Relaxed structures from a DFT study of the reaction N2H4(g) → NH2* + NH2* (dissociative adsorption; NH2 goes to the Ga rest atom and NH2 to the Ga adatom) at an adatom and the nearest rest atom (bare Ga and bare Ga) on clean GaN(0001)-2×2 with Ga adatoms

They can include metastable forms and reference structures, such as a clean host or a free molecule. Learned potentials proposed many of the starting structures, and made any amorphous part.

A slab (B3F9Ga51H13N50), relaxed in r2SCAN+rVV10 with the first 45 atoms held:
126
Lattice="11.0051 0 0 -5.5026 9.5307 0 0 0 27.5" pbc="T T F"
F 3.091 1.156 6
F 8.459 2.099 6
F -0.544 3.099 6
F -2.412 4.332 6
F 2.956 5.276 6
F 4.958 6.276 6
F 3.091 7.509 6
F -2.546 8.453 6
F -0.544 9.453 6
B 3.668 0 6.457
B -1.834 3.177 6.457
B 3.668 6.354 6.457
H 9.171 0 6.987
H 0.917 1.588 6.987
H 6.42 1.588 6.987
H 3.668 3.177 6.987
H 0.917 4.765 6.987
H 6.42 4.765 6.987
H -1.834 6.354 6.987
H -4.585 7.942 6.987
H 0.917 7.942 6.987
N 3.668 0 7.997
N 9.171 0 7.997
N 0.917 1.588 7.997
N 6.42 1.588 7.997
N -1.834 3.177 7.997
N 3.668 3.177 7.997
N 0.917 4.765 7.997
N 6.42 4.765 7.997
N -1.834 6.354 7.997
N 3.668 6.354 7.997
N -4.585 7.942 7.997
N 0.917 7.942 7.997
Ga 1.834 0 8.635
Ga 7.337 0 8.635
Ga -0.917 1.588 8.635
Ga 4.586 1.588 8.635
Ga 1.834 3.177 8.635
Ga 7.337 3.177 8.635
Ga -0.917 4.765 8.635
Ga 4.585 4.765 8.635
Ga -3.668 6.354 8.635
Ga 1.834 6.354 8.635
Ga -0.917 7.942 8.635
Ga 4.585 7.942 8.635
N 1.825 0.005 10.576
N -0.906 1.583 10.575
N 4.586 1.594 10.578
N 1.831 3.171 10.567
N 7.33 3.182 10.579
N -0.913 4.771 10.577
N 4.593 4.758 10.579
N 1.824 6.357 10.579
N 7.334 6.352 10.571
N -0.91 7.939 10.58
N 4.591 7.95 10.578
N 1.833 9.526 10.57
Ga 3.661 -0.001 11.212
Ga 9.175 0.007 11.225
Ga 6.42 1.59 11.218
Ga -1.831 3.171 11.209
Ga 3.663 3.178 11.225
Ga 0.92 4.761 11.225
Ga 6.419 4.765 11.245
Ga -1.833 6.356 11.22
Ga 3.668 6.353 11.202
Ga -4.581 7.95 11.229
Ga 0.916 7.941 11.245
Ga 0.917 1.586 11.254
N 9.176 3.166 13.149
N 3.666 6.35 13.143
N 9.173 0.011 13.158
N 0.919 1.587 13.206
N 6.425 1.588 13.152
N 3.655 3.179 13.158
N 0.925 4.754 13.158
N 6.42 4.767 13.211
N -1.838 6.358 13.155
N 0.917 7.943 13.211
N -4.576 7.952 13.164
N -1.848 9.528 13.155
Ga 7.357 0.027 13.813
Ga 4.582 1.588 13.789
Ga 7.36 3.151 13.806
Ga -0.916 4.761 13.79
Ga 4.551 4.762 13.808
Ga 1.848 6.322 13.806
Ga -3.655 6.385 13.818
Ga -0.952 7.948 13.813
Ga 4.585 7.943 13.789
Ga 10.083 1.589 13.852
Ga 1.836 3.18 13.858
Ga -3.664 9.526 13.865
N 4.59 1.59 15.665
N -0.919 4.767 15.667
N 4.581 7.939 15.665
N 7.353 0.022 15.784
N 10.075 1.588 15.802
N 1.841 3.187 15.806
N 7.356 3.156 15.778
N 4.557 4.763 15.781
N 1.843 6.327 15.778
N -3.658 6.377 15.791
N -0.944 7.944 15.787
N -3.659 9.514 15.827
Ga 6.418 4.763 16.095
Ga 0.918 7.941 16.095
Ga 0.919 1.583 16.384
Ga 3.689 0.027 16.533
Ga 6.411 1.591 16.515
Ga -1.818 3.195 16.521
Ga 3.674 3.155 16.523
Ga 0.893 4.761 16.522
Ga -1.826 6.34 16.528
Ga 3.671 6.363 16.516
Ga 6.386 7.939 16.532
Ga 3.684 9.515 16.522
Ga 4.653 1.615 18.176
Ga -0.935 4.795 18.182
Ga 4.531 7.899 18.176
N 0.833 1.709 18.43
H -0.155 1.782 18.678
H 1.228 2.616 18.688
H 2.395 0.655 19.042
H -4.491 9.365 19.042
N 1.416 0.728 19.339

A slab (B3F9Ga51H13N50), relaxed in r2SCAN+rVV10 with the first 45 atoms held:
126
Lattice="11.0051 0 0 -5.5026 9.5307 0 0 0 27.5" pbc="T T F"
F 3.091 1.156 6
F 8.459 2.099 6
F -0.544 3.099 6
F -2.412 4.332 6
F 2.956 5.276 6
F 4.958 6.276 6
F 3.091 7.509 6
F -2.546 8.453 6
F -0.544 9.453 6
B 3.668 0 6.457
B -1.834 3.177 6.457
B 3.668 6.354 6.457
H 9.171 0 6.987
H 0.917 1.588 6.987
H 6.42 1.588 6.987
H 3.668 3.177 6.987
H 0.917 4.765 6.987
H 6.42 4.765 6.987
H -1.834 6.354 6.987
H -4.585 7.942 6.987
H 0.917 7.942 6.987
N 3.668 0 7.997
N 9.171 0 7.997
N 0.917 1.588 7.997
N 6.42 1.588 7.997
N -1.834 3.177 7.997
N 3.668 3.177 7.997
N 0.917 4.765 7.997
N 6.42 4.765 7.997
N -1.834 6.354 7.997
N 3.668 6.354 7.997
N -4.585 7.942 7.997
N 0.917 7.942 7.997
Ga 1.834 0 8.635
Ga 7.337 0 8.635
Ga -0.917 1.588 8.635
Ga 4.586 1.588 8.635
Ga 1.834 3.177 8.635
Ga 7.337 3.177 8.635
Ga -0.917 4.765 8.635
Ga 4.585 4.765 8.635
Ga -3.668 6.354 8.635
Ga 1.834 6.354 8.635
Ga -0.917 7.942 8.635
Ga 4.585 7.942 8.635
N 1.824 0.006 10.576
N -0.907 1.583 10.576
N 4.587 1.595 10.577
N 1.831 3.171 10.568
N 7.33 3.181 10.579
N -0.913 4.77 10.577
N 4.593 4.758 10.579
N 1.824 6.356 10.579
N 7.333 6.351 10.571
N -0.909 7.939 10.579
N 4.589 7.95 10.577
N 1.834 9.527 10.571
Ga 3.662 0 11.209
Ga 9.175 0.008 11.227
Ga 6.42 1.59 11.22
Ga -1.831 3.171 11.211
Ga 3.663 3.178 11.227
Ga 0.92 4.761 11.226
Ga 6.419 4.763 11.245
Ga -1.833 6.355 11.218
Ga 3.668 6.353 11.203
Ga -4.582 7.949 11.225
Ga 0.918 7.941 11.245
Ga 0.916 1.588 11.255
N 3.657 -0.001 13.149
N 3.667 6.349 13.144
N 9.174 0.013 13.161
N 0.918 1.589 13.207
N 6.425 1.588 13.155
N 3.653 3.179 13.161
N 9.176 3.165 13.153
N 0.925 4.754 13.161
N 6.42 4.764 13.211
N -1.838 6.359 13.152
N 0.92 7.944 13.21
N -4.578 7.95 13.158
Ga 7.358 0.027 13.816
Ga 4.582 1.588 13.79
Ga 7.361 3.15 13.812
Ga -0.917 4.762 13.791
Ga 4.551 4.762 13.81
Ga 1.849 6.322 13.809
Ga -3.657 6.384 13.81
Ga -0.95 7.949 13.804
Ga 4.585 7.944 13.789
Ga 10.083 1.59 13.86
Ga 1.835 3.181 13.864
Ga -3.664 9.525 13.854
N 4.588 1.591 15.667
N -0.922 4.771 15.667
N 4.581 7.94 15.666
N 7.353 0.023 15.788
N 10.073 1.59 15.816
N 1.839 3.192 15.818
N 7.355 3.154 15.786
N 4.557 4.761 15.783
N 1.846 6.328 15.78
N -3.662 6.376 15.78
N -0.941 7.947 15.776
N -3.659 9.515 15.805
Ga 6.418 4.762 16.095
Ga 0.92 7.941 16.094
Ga 0.915 1.595 16.382
Ga 3.685 0.022 16.512
Ga 6.407 1.59 16.524
Ga -1.816 3.199 16.537
Ga 3.676 3.156 16.533
Ga 0.89 4.766 16.534
Ga -1.832 6.349 16.509
Ga 3.673 6.363 16.521
Ga 6.39 7.94 16.515
Ga 3.683 9.512 16.533
Ga 4.64 1.592 18.183
Ga -0.949 4.833 18.172
Ga 4.552 7.888 18.182
N 1.096 1.284 18.391
H 2.09 1.043 18.511
H 0.593 0.405 18.567
H -0.216 2.426 19.328
H 1.265 3.046 19.275
N 0.763 2.183 19.483

A slab (B3F9Ga51H13N50), relaxed in r2SCAN+rVV10 with the first 45 atoms held:
126
Lattice="11.0051 0 0 -5.5026 9.5307 0 0 0 27.5" pbc="T T F"
F 3.091 1.156 6
F 8.459 2.099 6
F -0.544 3.099 6
F -2.412 4.332 6
F 2.956 5.276 6
F 4.958 6.276 6
F 3.091 7.509 6
F -2.546 8.453 6
F -0.544 9.453 6
B 3.668 0 6.457
B -1.834 3.177 6.457
B 3.668 6.354 6.457
H 9.171 0 6.987
H 0.917 1.588 6.987
H 6.42 1.588 6.987
H 3.668 3.177 6.987
H 0.917 4.765 6.987
H 6.42 4.765 6.987
H -1.834 6.354 6.987
H -4.585 7.942 6.987
H 0.917 7.942 6.987
N 3.668 0 7.997
N 9.171 0 7.997
N 0.917 1.588 7.997
N 6.42 1.588 7.997
N -1.834 3.177 7.997
N 3.668 3.177 7.997
N 0.917 4.765 7.997
N 6.42 4.765 7.997
N -1.834 6.354 7.997
N 3.668 6.354 7.997
N -4.585 7.942 7.997
N 0.917 7.942 7.997
Ga 1.834 0 8.635
Ga 7.337 0 8.635
Ga -0.917 1.588 8.635
Ga 4.586 1.588 8.635
Ga 1.834 3.177 8.635
Ga 7.337 3.177 8.635
Ga -0.917 4.765 8.635
Ga 4.585 4.765 8.635
Ga -3.668 6.354 8.635
Ga 1.834 6.354 8.635
Ga -0.917 7.942 8.635
Ga 4.585 7.942 8.635
N 1.824 0.005 10.575
N -0.908 1.583 10.576
N 4.587 1.594 10.577
N 1.831 3.172 10.567
N 7.33 3.182 10.578
N -0.913 4.77 10.578
N 4.594 4.759 10.579
N 1.824 6.357 10.58
N 7.334 6.351 10.571
N -0.909 7.938 10.579
N 4.59 7.95 10.577
N 1.834 9.526 10.571
Ga 9.174 0.006 11.226
Ga 6.421 1.59 11.218
Ga 3.663 3.178 11.226
Ga 9.173 3.171 11.21
Ga 0.92 4.762 11.227
Ga 6.42 4.764 11.246
Ga -1.833 6.356 11.22
Ga 3.668 6.353 11.202
Ga -4.582 7.948 11.226
Ga 0.916 7.942 11.247
Ga -1.84 9.53 11.209
Ga 0.917 1.588 11.251
N 6.427 1.588 13.15
N 3.665 6.351 13.143
N -1.847 9.528 13.149
N 9.173 0.011 13.16
N 0.918 1.59 13.202
N 3.655 3.179 13.159
N 9.174 3.166 13.152
N 0.925 4.755 13.162
N 6.421 4.766 13.212
N -1.837 6.358 13.156
N -4.577 7.949 13.16
N 0.916 7.945 13.213
Ga 7.356 0.029 13.817
Ga 4.585 1.586 13.789
Ga 7.358 3.148 13.813
Ga -0.917 4.761 13.791
Ga 4.551 4.763 13.807
Ga 1.848 6.325 13.808
Ga -3.655 6.384 13.816
Ga -0.953 7.949 13.813
Ga 4.586 7.943 13.789
Ga 10.083 1.59 13.851
Ga 1.838 3.181 13.858
Ga -3.664 9.527 13.851
N 4.594 1.584 15.659
N -0.921 4.765 15.67
N 4.583 7.939 15.668
N 7.351 0.024 15.788
N 10.079 1.587 15.803
N 1.844 3.193 15.814
N 7.351 3.151 15.788
N 4.559 4.767 15.776
N 1.844 6.332 15.782
N -3.656 6.378 15.789
N -0.948 7.946 15.789
N -3.665 9.52 15.802
Ga 6.419 4.763 16.094
Ga 0.914 7.945 16.095
Ga 0.928 1.596 16.367
Ga 3.672 0.03 16.533
Ga 6.393 1.586 16.545
Ga -1.821 3.188 16.518
Ga 3.687 3.155 16.528
Ga 0.893 4.767 16.523
Ga -1.826 6.341 16.527
Ga 3.675 6.365 16.518
Ga 6.396 7.946 16.52
Ga 3.68 9.512 16.52
Ga 4.569 1.603 18.189
Ga -0.94 4.787 18.178
Ga 4.56 7.903 18.177
N 0.76 1.446 18.426
H 1.042 0.484 18.63
H -0.255 1.488 18.57
H 1.475 3.243 18.9
N 1.473 2.317 19.329
H 0.917 2.397 20.177
